Relaxed structures: P4/mmm BaNb4O6(001) on P4/nmm LaOF(001)

1 cell of BaNb4O6(001) on 1 of LaOF(001), with [010] along [100]; the film is strained by −2.9% and −2.9% in the plane and +2.2% along its normal. The learned potential PET-MAD placed the film on the substrate, for up to three pairs of terminations. DFT then relaxed up to 6 Å on each side of the interface, with the rest of the substrate held and the rest of the film rigid, and the same atoms of each slab alone.

The interface (2 Ba, 8 F, 8 La, 8 Nb and 20 O atoms), relaxed in r2SCAN+rVV10:
46
Lattice="4.0587 0 0 0 4.0587 0 0 0 51.84" pbc="T T F"
F 0.025 4.056 6.625
La 4.057 2.022 7.981
O 2.029 2.029 9.135
O 4.058 0.001 9.376
La 2.024 4.058 10.515
F 0 0 12.175
F 2.029 2.029 12.175
La 0 2.029 13.819
O 0 0 15.074
O 2.029 2.029 15.074
La 2.029 0 16.329
F 0 0 17.973
F 2.029 2.029 17.973
La 0 2.029 19.617
O 0 0 20.871
O 2.029 2.029 20.871
La 2.029 0 22.126
F 0 0 23.77
F 2.029 2.029 23.77
La 4.058 2.033 25.421
O 4.057 0.006 26.662
O 2.029 2.034 26.662
La 2.025 0.002 27.902
F 0.005 2.046 28.528
O 0.004 0.019 30.489
O 2.033 2.05 30.489
Nb 0.003 2.048 30.624
Nb 0.004 0.02 32.62
Nb 2.033 2.049 32.62
O 2.033 0.02 32.658
Nb 0.004 2.049 34.703
O 0.004 0.02 34.759
O 2.033 2.05 34.759
Ba 2.033 0.02 36.822
O 0.004 2.05 36.821
O 0.004 0.021 38.873
Nb 0.004 2.05 38.943
O 2.033 2.049 38.873
Nb 0.005 0.015 41
O 2.032 0.018 41.017
Nb 2.037 2.047 41.001
Nb 0.005 2.051 43.083
O 0.002 0.019 43.156
O 2.034 2.049 43.156
Ba 2.036 0.022 45.103
O 4.058 2.052 45.17

The strained slab of P4/mmm BaNb4O6(001) alone (2 Ba, 8 Nb and 12 O atoms), relaxed in r2SCAN+rVV10:
22
Lattice="4.0587 0 0 0 4.0587 0 0 0 28" pbc="T T F"
O 0 0.029 6.678
O 2.03 2.06 6.678
Nb 0.001 2.058 6.758
Nb 0.001 0.028 8.757
O 2.03 0.029 8.841
Nb 2.03 2.058 8.757
O 0 0.029 10.911
Nb 0 2.059 10.858
O 2.029 2.058 10.911
Ba 2.03 0.029 12.975
O 0.001 2.058 12.973
O 0 0.029 15.025
O 2.029 2.058 15.025
Nb 0 2.058 15.095
Nb 0.002 0.023 17.153
O 2.029 0.027 17.17
Nb 2.034 2.055 17.153
Nb 0.001 2.059 19.236
O 4.058 0.028 19.309
O 2.03 2.057 19.309
Ba 2.033 0.03 21.256
O 4.055 2.061 21.322

The interface (2 Ba, 8 F, 8 La, 8 Nb and 20 O atoms), relaxed in r2SCAN+rVV10:
46
Lattice="4.0587 0 0 0 4.0587 0 0 0 53.76" pbc="T T F"
F 0.025 4.056 7.32
La 4.057 2.022 8.676
O 2.029 2.029 9.831
O 4.058 0.001 10.071
La 2.024 4.058 11.21
F 0 0 12.871
F 2.029 2.029 12.871
La 0 2.029 14.515
O 0 0 15.769
O 2.029 2.029 15.769
La 2.029 0 17.024
F 0 0 18.668
F 2.029 2.029 18.668
La 0 2.029 20.312
O 0 0 21.567
O 2.029 2.029 21.567
La 2.029 0 22.821
F 0 0 24.465
F 2.029 2.029 24.465
La 4.055 2.029 26.115
O 4.048 0.003 27.356
O 2.036 2.028 27.35
La 1.989 4.049 28.586
F 0.13 2.064 29.316
O 2.019 4.058 31.489
Ba 4.037 2.026 31.73
O 2.006 2.027 33.633
O 4.039 4.055 33.633
Nb 2.01 4.056 33.664
O 4.038 2.027 35.749
Nb 2.009 2.027 35.758
Nb 4.038 4.056 35.758
Nb 2.01 4.056 37.818
O 2.005 2.027 37.889
O 4.04 4.056 37.889
Ba 4.039 2.027 39.94
O 2.01 4.056 39.938
O 2.009 2.026 41.975
Nb 2.01 4.056 42.024
O 4.039 4.053 41.975
O 4.041 2.024 44
Nb 2.011 2.018 44.147
Nb 4.041 4.054 44.148
Nb 2.013 0.002 46.114
O 2.006 2.028 46.235
O 4.04 4.054 46.232

The strained slab of P4/mmm BaNb4O6(001) alone (2 Ba, 8 Nb and 12 O atoms), relaxed in r2SCAN+rVV10:
22
Lattice="4.0587 0 0 0 4.0587 0 0 0 28" pbc="T T F"
O 2.006 0.001 6.67
Ba 4.036 2.03 6.767
O 4.035 0.002 8.705
O 2.006 2.031 8.705
Nb 2.006 0.001 8.76
Nb 4.034 0.003 10.85
Nb 2.006 2.035 10.85
O 4.036 2.031 10.84
Nb 2.006 0.002 12.905
O 4.037 0.001 12.976
O 2.002 2.031 12.976
O 2.006 0.002 15.025
Ba 4.035 2.031 15.027
Nb 2.007 0.002 17.111
O 2.006 2.031 17.062
O 4.036 4.057 17.062
O 4.038 2.029 19.087
Nb 2.008 2.023 19.234
Nb 4.038 4.058 19.235
Nb 2.01 0.006 21.201
O 4.036 0 21.318
O 2.003 2.032 21.322
